Relaxed crystal structures

Zr2BN (R-3m), relaxed in r2SCAN:
{"group": "R-3m", "cell": {"a": 3.335, "c": 16.599}, "sites": [["B", "3a", 0, 0, 0], ["N", "3b", 0, 0, 0.5], ["Zr", "6c", 0, 0, 0.2475]]}

YZr2N3 (P-3m1), relaxed in LDA:
{"group": "P-3m1", "cell": {"a": 3.252, "c": 8.018}, "sites": [["Y", "1a", 0, 0, 0], ["Zr", "2d", "1/3", "2/3", 0.6611], ["N", "2d", "1/3", "2/3", 0.1817], ["N", "1b", 0, 0, 0.5]]}
